Relaxed structures: amorphous Hf48Si25Zr17Al10 oxide

A learned potential made each cell by melting and quenching, and DFT then relaxed it at 0 K.

A cell of the glass, with its volume free (Al4Hf16O66Si8Zr6), relaxed in r2SCAN+rVV10:
100
Lattice="10.84 0 0 0 10.84 0 0 0 10.84" pbc="T T T"
O 8.234 4.634 0.041
O 0.94 10.136 0.004
Hf 2.181 3.006 0.105
Hf 10.271 0.413 0.622
O 10.83 7.514 0.695
O 8.986 2.129 1.128
O 1.002 1.586 1.169
O 4.451 5.944 1.204
O 6.658 9.871 1.426
O 3.376 10.469 1.425
Si 5.158 2.545 1.559
O 1.751 4.262 1.561
O 3.577 2.381 1.728
Zr 6.631 5.803 1.693
O 9.409 9.733 1.666
O 7.496 7.621 1.852
O 5.971 1.358 2.315
O 5.936 3.809 2.26
O 1.922 7.84 2.537
Zr 0.049 8.25 2.514
Hf 5.008 10.275 2.533
Hf 2.139 0.914 2.687
O 8.242 4.782 2.702
Hf 7.904 2.64 2.751
Zr 3.459 6.713 2.847
Hf 7.906 9.338 3.124
Si 1.793 4.022 3.16
O 4.58 8.428 3.201
O 9.78 6.683 3.275
O 0.79 10.469 3.411
O 5.542 6.169 3.459
O 3.251 4.704 3.563
Si 9.665 4.973 3.626
O 1.783 2.522 3.745
O 0.491 4.84 3.665
O 8.202 0.768 3.765
O 3.742 0.387 3.904
O 9.466 3.211 3.901
O 6.246 10.046 4.221
O 9.6 9.162 4.319
Hf 5.133 4.397 4.528
O 7.488 7.834 4.544
O 6.48 2.866 4.56
O 3.163 6.879 5.009
Zr 5.522 7.771 5.047
Hf 6.803 0.991 5.194
O 9.269 5.212 5.273
Hf 9.335 7.26 5.33
O 0.54 7.555 5.305
Hf 10.819 10.572 5.346
Al 3.455 0.051 5.555
O 10.791 1.608 5.655
O 5.842 5.798 5.779
Hf 9.641 3.149 6.013
O 4.052 3.787 5.994
Si 1.806 6.707 5.97
O 4.211 9.359 6.122
O 1.845 10.285 6.09
O 8.173 1.89 6.438
O 4.175 1.274 6.499
O 1.318 5.245 6.474
O 6.71 10.696 6.85
Si 3.718 2.731 7.145
O 6.065 7.937 7.105
Al 2.671 9.073 7.1
O 9.652 10.319 7.143
O 8.957 7.791 7.165
O 2.141 7.509 7.352
Al 6.043 6.159 7.472
O 2.224 2.874 7.71
O 10.071 3.647 7.886
Hf 5.426 9.623 8.026
O 7.462 5.457 8.082
Si 9.308 9.034 8.104
Zr 7.95 0.847 8.288
Hf 1.069 4.461 8.329
O 4.794 2.896 8.366
O 4.596 6.079 8.367
O 3.397 9.886 8.447
O 7.69 2.609 8.986
O 7.994 9.548 9.041
O 10.561 8.649 9.063
O 5.9 0.586 9.156
O 0.127 6.002 9.283
Si 4.916 1.831 9.57
O 9.53 0.945 9.709
Al 7.764 5.799 9.692
O 2.665 4.67 9.832
O 5.416 8.869 9.903
O 0.452 3.215 10.013
Si 10.403 7.302 10.011
O 3.418 1.352 10.056
Hf 9.243 3.104 10.059
Hf 3.887 6.266 10.115
O 8.73 7.244 10.065
O 2.819 7.872 10.436
Zr 2.791 9.83 10.423
O 6.367 6.544 10.564
O 5.538 2.668 10.834
Hf 7.145 8.531 10.786

A cell of the glass, with its volume free (Al2Hf17O67Si9Zr6), relaxed in r2SCAN+rVV10:
101
Lattice="11.0613 0 0 0 11.0613 0 0 0 11.0613" pbc="T T T"
Zr 1.058 0.834 0.027
Hf 10.203 9.337 0.308
O 4.408 2.37 0.479
Hf 6.252 9.934 0.454
O 0.023 2.56 0.606
O 4.215 9.503 0.848
Al 2.152 6.042 0.942
O 8.238 9.455 0.88
O 1.053 9.954 0.927
O 2.723 4.385 1.047
O 0.341 5.495 1.086
O 3.928 6.976 1.098
O 6.593 0.596 1.351
Si 3.284 2.959 1.441
O 2.22 1.651 1.64
O 10.023 7.818 1.599
O 6.285 8.171 1.938
O 1.611 7.322 2.14
Hf 2.633 9.066 2.126
Si 4.955 7.269 2.377
O 8.947 3.164 2.578
Si 6.092 1.307 2.666
Hf 10.765 2.621 2.661
Hf 8.343 8.222 2.704
O 6.185 2.933 2.774
O 5.529 5.868 2.859
O 3.729 2.959 3.02
Hf 10.988 6.472 3.001
O 4.815 0.468 3.25
O 8.872 6.086 3.151
O 10.28 0.784 3.311
O 3.883 7.968 3.407
O 2.171 10.394 3.438
O 0.137 4.473 3.546
Hf 2.762 1.157 3.678
O 8.15 9.85 3.703
Al 7.766 2.923 3.804
O 7.121 1.152 3.999
Zr 5.013 4.327 4.009
O 10.189 8.134 4.064
O 1.292 2.375 4.213
O 3.135 5.07 4.378
O 7.141 4.455 4.508
Si 8.228 5.652 4.579
Zr 8.997 0.228 4.718
O 5.818 8.918 4.784
O 0.962 6.46 4.895
O 7.565 7.094 4.947
Hf 1.401 4.263 5.139
O 8.972 2.483 5.191
Hf 5.541 10.792 5.193
O 3.743 0.865 5.468
O 5.086 6.467 5.641
Hf 3.026 6.807 5.578
O 2.161 8.631 5.619
O 5 3.165 5.687
O 9.249 5.09 5.704
Si 6.199 7.64 5.662
Zr 0.072 8.439 5.807
O 9.939 10.197 6.095
Si 9.488 3.57 6.307
O 7.063 0.025 6.383
Si 4.048 2.158 6.48
O 2.524 2.73 6.584
O 0.039 3.564 6.554
O 2.269 5.315 6.808
O 4.7 9.986 6.929
O 6.575 8.077 7.204
O 10.088 7.57 7.267
Hf 2.855 9.357 7.512
O 0.888 9.709 7.509
O 3.292 7.425 7.631
O 4.686 1.43 7.749
O 8.764 3.243 7.685
O 10.725 1.3 7.938
Hf 1.206 2.457 8.073
Hf 6.441 10.209 8.159
Hf 10.229 10.494 8.242
O 7.104 5.061 8.306
O 8.318 10.093 8.602
Zr 2.953 5.39 8.732
Hf 6.631 6.864 8.807
O 3.913 3.708 8.931
Si 7.9 3.803 8.938
Si 9.935 7.275 8.859
O 1.211 3.979 9.322
O 10.759 6.006 9.314
O 4.789 6.308 9.432
O 2.068 1.277 9.488
O 6.829 2.725 9.45
O 8.435 7.224 9.472
O 2.999 9.445 9.458
Zr 5.01 2.131 9.639
O 10.556 8.643 9.565
O 5.832 0.096 9.846
O 5.933 8.622 9.841
O 8.887 4.132 10.172
O 10.429 0.049 10.333
O 2.315 6.613 10.307
Hf 3.938 7.971 10.31
Hf 10.767 4.472 10.588

A cell of the glass, with its volume free (Al4Hf16O66Si9Zr5), relaxed in r2SCAN+rVV10:
100
Lattice="10.8265 0 0 0 10.8265 0 0 0 10.8265" pbc="T T T"
O 6.11 1.953 0.046
Si 5.884 3.521 0.215
O 1.932 4.753 0.236
O 7.774 9.696 0.254
Hf 6.252 8.215 0.69
O 4.855 6.737 0.815
O 4.482 3.998 0.943
Hf 7.106 0.584 1.172
O 7.022 4.097 1.25
O 2.777 9.309 1.325
O 5.536 10.059 1.285
O 9.615 4.157 1.406
O 0.536 2.528 1.637
O 3.163 1.098 1.699
Hf 0.62 8.889 1.849
Si 8.289 3.579 2.118
Hf 0.769 4.615 2.067
O 0.604 6.571 2.153
O 8.241 1.957 2.34
O 0.569 10.781 2.363
O 6.507 7.93 2.691
O 9.693 8.385 2.714
Hf 4.212 10.619 2.657
O 5.737 1.273 2.873
Hf 1.721 1.495 2.91
O 2.365 3.616 2.927
Hf 4.257 4.313 2.977
O 7.765 10.448 3.087
O 3.552 6.051 3.367
O 8.076 3.879 3.708
O 1.235 8.449 3.728
O 6.018 5.458 3.859
Hf 8.116 8.598 3.853
O 3.865 8.937 3.87
O 8.552 6.428 4.015
O 0.165 4.774 4.059
Hf 10.725 6.899 4.117
Hf 4.965 7.283 4.067
Zr 7.211 1.233 4.199
O 3.058 0.586 4.275
Si 7.537 5.236 4.439
O 4.575 3.183 4.577
O 1.069 2.104 4.928
O 5.58 0.022 5.212
O 6.454 8.235 5.24
Al 0.779 3.82 5.401
O 9.626 8.278 5.391
Hf 2.309 8.61 5.387
O 1.361 6.738 5.564
O 0.823 10.147 5.746
O 7.877 10.213 5.663
Al 3.97 0.543 5.771
O 9.916 0.998 5.901
Si 0.734 0.925 6.019
O 7.326 2.153 6.035
Si 3.955 3.387 6.049
O 2.447 4.142 5.963
O 7.51 4.932 5.997
O 3.984 7.331 5.969
Si 6.384 9.653 6.034
O 3.409 9.954 6.6
O 10.399 3.766 6.713
Hf 9.665 9.794 6.679
O 3.936 1.958 6.76
O 4.749 4.564 6.844
Zr 2.76 5.925 7.129
Hf 8.858 2.274 7.163
O 1.278 1.22 7.494
O 5.871 9.479 7.523
O 2.177 7.973 7.617
Hf 6.58 4.808 7.746
O 6.98 6.66 7.954
Hf 4.135 8.65 8.036
O 0.885 5.816 8.099
O 8.946 0.551 8.166
Al 10.134 4.84 8.206
O 0.005 9.332 8.235
O 8.411 3.921 8.348
O 8.427 8.813 8.369
O 4.213 6.62 8.542
O 2.879 4.414 8.762
O 9.548 6.493 8.793
Si 8.106 7.306 8.906
Hf 0.662 7.652 9.039
Al 1.72 0.678 9.106
O 2.704 10.048 9.422
O 0.098 3.747 9.467
Si 1.774 3.775 9.729
O 5.739 4.433 9.679
Zr 9.335 10.117 9.826
O 1.997 2.206 9.981
O 0.253 0.439 10.069
O 4.681 8.798 10.075
O 2.373 7.537 10.285
Zr 3.883 5.694 10.36
O 7.542 7.202 10.401
Si 3.136 8.987 10.63
O 10.659 8.636 10.724
O 8.755 1.161 10.787
Zr 10.427 2.169 10.822

A cell of the glass, with its volume free (Al4Hf16O66Si8Zr6), relaxed in r2SCAN+rVV10:
100
Lattice="10.7229 0 0 0 10.7229 0 0 0 10.7229" pbc="T T T"
O 2.166 9.85 0.114
O 6.689 0.838 0.17
Zr 0.112 9.318 0.191
O 8.982 2.456 0.3
Zr 7.124 9.414 0.361
Al 2.742 0.741 0.54
Hf 0.113 3.032 0.467
O 6.299 7.417 0.8
Hf 3.274 8.267 0.76
Hf 4.399 4.62 0.908
O 1.167 7.6 0.873
O 0.581 4.875 1.109
O 9.368 8.355 1.252
O 5.259 3.008 1.56
O 3.353 6.35 1.608
O 8.225 5.908 1.707
Hf 10.164 6.465 1.763
O 0.068 10.371 1.962
Si 6.83 6.567 2.065
O 7.44 9.776 2.245
O 2.911 0.842 2.265
O 0.493 2.434 2.382
O 5.734 5.421 2.411
O 3.913 9.08 2.37
O 7.601 3.08 2.827
Si 6.002 2.638 2.95
O 2.862 4.292 2.989
Si 2.842 5.935 3.115
Zr 9.189 9.402 3.083
O 5.798 1.083 3.237
Hf 1.18 0.677 3.321
O 9.897 4.758 3.28
O 1.278 6.216 3.457
O 6.71 7.381 3.483
O 9.849 7.507 3.598
Hf 1.024 3.85 3.761
Si 8.573 3.927 3.787
Hf 4.328 10.547 3.766
O 3.852 6.426 4.245
O 5.484 3.534 4.285
O 10.319 10.57 4.43
Hf 5.624 5.633 4.531
O 7.742 5.042 4.635
O 2.406 10.407 4.623
O 1.449 2.165 4.746
O 9.368 2.842 4.753
Si 6.766 8.341 4.885
O 5.504 9.321 4.859
O 8.187 9.118 4.95
O 4.104 1.426 5.214
Hf 10.669 6.572 5.193
O 0.809 4.775 5.636
O 6.564 7.031 5.874
O 0.612 8.156 6.106
Hf 2.373 1.108 6.255
Zr 5.329 2.609 6.333
Si 8.926 2.611 6.323
Zr 10.195 9.926 6.321
O 7.385 3.153 6.388
O 5.427 4.935 6.527
O 9.159 6.552 6.552
O 9.06 1.03 6.655
Hf 7.654 5.21 6.796
O 3.21 6.997 6.881
O 6.21 0.955 6.974
O 9.552 3.857 7.175
O 1.251 10.373 7.162
O 1.304 2.506 7.368
Al 0.654 4.271 7.437
Al 7.671 0.106 7.616
O 8.742 9.366 7.583
O 3.717 1.672 7.691
Zr 2.036 8.308 7.748
O 2.656 4.557 8.02
O 3.715 9.471 8.038
Hf 4.193 5.805 8.055
O 0.531 6.109 8.053
O 5.448 3.217 8.452
O 5.492 7.474 8.545
Hf 9.387 7.289 8.566
O 7.711 5.793 8.664
O 6.335 10.016 8.7
O 7.818 1.473 8.826
Si 5.043 9.016 8.803
Hf 2.531 2.748 9.042
O 0.244 8.612 8.966
Hf 5.562 1.398 9.07
O 0.567 3.875 9.35
O 2.832 7.09 9.491
O 7.876 8.019 9.743
Al 6.618 6.687 9.782
Hf 1.26 5.78 9.985
O 5.284 5.464 10.056
O 3.898 1.489 10.211
O 10.037 6.405 10.293
Si 8.21 1.226 10.375
O 4.865 9.171 10.441
O 1.382 1.645 10.505
O 8.986 10.511 10.502
O 2.795 4.179 10.569

A cell of the glass, with its volume free (Al4Hf16O66Si8Zr6), relaxed in r2SCAN+rVV10:
100
Lattice="10.8625 0 0 0 10.8625 0 0 0 10.8625" pbc="T T T"
O 4.453 2.401 0.052
O 3.409 5.08 0.168
O 2.021 2.166 0.641
Hf 7.335 6.184 0.614
O 10.37 3.162 0.703
O 1.808 8.879 0.948
Si 0.222 9.14 1.01
O 5.843 5.052 1.128
O 10.531 10.689 1.144
O 4.489 8.94 1.218
O 5.492 0.735 1.642
Si 4.284 5.029 1.58
Hf 0.257 1.776 1.797
Hf 6.359 9.499 1.767
Hf 3.624 1.812 1.879
O 7.445 7.821 1.913
O 10.345 8.025 1.851
Si 3.073 9.239 1.896
O 8.402 5.446 2.326
O 2.829 10.778 2.305
O 4.096 6.417 2.406
O 3.94 3.753 2.535
O 7.729 10.776 2.607
O 9.722 1.844 3.147
O 1.7 1.993 3.248
Zr 9.132 7.234 3.211
O 2.901 8.504 3.361
O 6.419 2.778 3.582
O 4.144 1.414 3.846
Si 3.571 7.077 3.775
O 5.661 9.656 3.835
Hf 6.221 0.792 3.852
Hf 7.502 4.466 3.858
O 0.407 10.379 3.87
Hf 9.28 0.127 3.951
O 9.052 8.922 4.243
O 2.453 6.062 4.338
Zr 2.177 0.398 4.383
O 10.77 6.842 4.392
O 5.628 4.996 4.547
O 8.021 6.289 4.832
Hf 4.751 3.134 4.888
O 4.697 7.408 4.935
O 7.711 0.525 5.128
O 8.693 3.627 5.065
Si 1.135 6.238 5.272
Al 5.446 9.005 5.467
Zr 10.63 8.845 5.698
O 5.416 1.427 5.867
O 3.514 4.248 6.004
O 1.521 10.103 6.044
O 0.753 4.928 6.105
O 2.646 1.618 6.16
O 1.398 7.566 6.184
O 4.03 9.758 6.234
O 9.792 10.644 6.229
Hf 5.027 5.786 6.392
Si 8.126 6.628 6.437
O 0.139 2.305 6.563
O 6.015 3.864 6.716
O 9.203 7.773 6.698
O 6.559 9.607 6.748
Al 8.038 10.795 6.849
Hf 9.163 3.077 6.887
O 6.593 6.984 6.908
Hf 1.884 3.51 6.975
O 3.501 6.785 7.229
Hf 4.243 0.709 7.334
O 8.554 5.281 7.302
Hf 2.627 8.763 7.428
O 8.127 1.594 7.467
Zr 0.788 0.578 7.592
O 0.404 9.1 7.907
O 4.214 2.667 8.285
Si 5.576 3.633 8.271
O 2.653 10.635 8.3
O 8.248 9.933 8.514
O 1.688 2.241 8.612
O 5.083 5.18 8.585
O 2.345 4.736 8.655
O 9.812 3.637 8.793
O 5.479 0.201 8.914
Al 9.317 5.331 8.887
O 4.44 8.299 8.886
Hf 6.344 9.017 8.875
O 10.329 6.666 9.062
Si 0.293 7.999 9.098
O 10.459 0.708 9.172
Hf 3.514 6.376 9.221
O 1.885 7.648 9.247
O 6.577 3.036 9.352
Hf 2.811 3.164 9.946
O 6.948 7.439 9.991
Zr 9.102 10.687 10.142
O 10.515 8.906 10.328
Al 9.128 3.196 10.392
O 8.464 4.928 10.398
Zr 6.155 1.32 10.485
O 8.235 1.646 10.681
O 6.96 10.096 10.749

A cell of the glass, with its volume free (Al2Hf17O67Si9Zr6), relaxed in r2SCAN+rVV10:
101
Lattice="10.9086 0 0 0 10.9086 0 0 0 10.9086" pbc="T T T"
O 1.257 5.937 0.044
Hf 3.295 6.531 0.076
Hf 0.084 8.27 0.057
Al 5.36 9.448 0.128
O 0.063 3.656 0.54
O 4.773 7.8 0.474
Hf 2.565 10.282 0.556
O 9.872 6.394 0.685
O 9.1 9.048 0.679
O 0.484 10.31 0.705
Si 0.093 5.247 0.958
Zr 8.009 7.33 1.106
O 8.712 0.554 1.342
Hf 1.25 2.018 1.34
O 8.61 3.217 1.371
O 4.461 10.182 1.473
O 2.473 3.325 1.961
O 3.839 5.779 2.078
O 0.153 8.281 2.141
O 6.585 8.384 2.182
O 2.329 0.51 2.283
Si 8.928 1.931 2.27
O 7.767 5.794 2.411
Zr 10.196 10.193 2.413
O 0.422 5.212 2.495
O 10.537 1.591 2.572
Hf 4.715 7.641 2.637
O 2.832 8.334 2.581
O 4.505 2.02 3.103
Hf 3.784 3.955 3.223
O 6.018 3.863 3.253
Hf 4.069 0.049 3.403
O 6.132 0.266 3.382
O 8.831 9.305 3.457
O 8.066 1.99 3.609
Si 6.893 5.194 3.579
Al 6.274 2.052 3.664
Hf 1.283 8.196 3.803
O 5.703 6.283 4.01
Si 0.441 5.215 4.083
O 4.873 9.067 4.091
Zr 6.977 9.473 4.061
O 0.619 10.079 4.172
O 1.967 4.663 4.393
O 0.275 6.71 4.582
O 10.216 4.26 4.702
O 7.666 5.018 5.022
O 3.83 3.324 5.251
O 3.33 0.517 5.368
O 6.145 1.953 5.459
O 2.374 8.517 5.513
O 7.041 8.13 5.695
Si 9.052 4.482 5.824
O 7.431 10.547 5.8
O 3.945 6.085 6.13
Hf 5.913 6.55 6.137
Zr 1.453 10.365 6.072
Hf 2.603 4.557 6.346
O 8.819 3.016 6.485
Hf 4.472 1.923 6.557
Hf 7.709 1.427 6.684
O 9.419 5.569 6.936
O 1.518 6.177 6.945
O 10.9 9.099 6.878
O 0.764 0.961 7.135
Zr 3.068 7.626 7.236
O 5.17 8.007 7.443
Hf 6.889 9.349 7.375
O 1.143 3.727 7.547
O 5.23 10.718 7.493
O 6.711 5.563 7.554
O 3.978 3.722 7.758
O 2.713 9.644 7.797
O 6.276 2.23 7.885
O 8.498 8.097 7.972
Si 10.077 8.567 8.127
O 8.1 0.025 8.164
O 3.258 1.228 8.186
Si 3.871 10.629 8.379
Hf 8.278 5.889 8.65
Zr 1.206 1.973 8.745
Hf 0.914 5.47 8.755
O 2.685 6.65 8.999
O 10.727 7.273 8.969
Si 6.499 2.685 9.431
Si 3.902 3.834 9.429
O 9.945 4.754 9.378
O 10.168 9.607 9.399
O 7.469 4.017 9.499
O 10.276 1.663 9.693
O 2.299 3.695 9.717
O 4.111 10.184 9.919
O 4.993 2.737 10.024
O 4.43 5.177 10.13
O 7.547 1.686 10.178
O 6.834 9.704 10.174
Hf 8.553 10.7 10.232
O 7.499 6.79 10.26
Hf 9.172 3.166 10.382
O 2.026 1.153 10.567
O 2.098 8.424 10.83
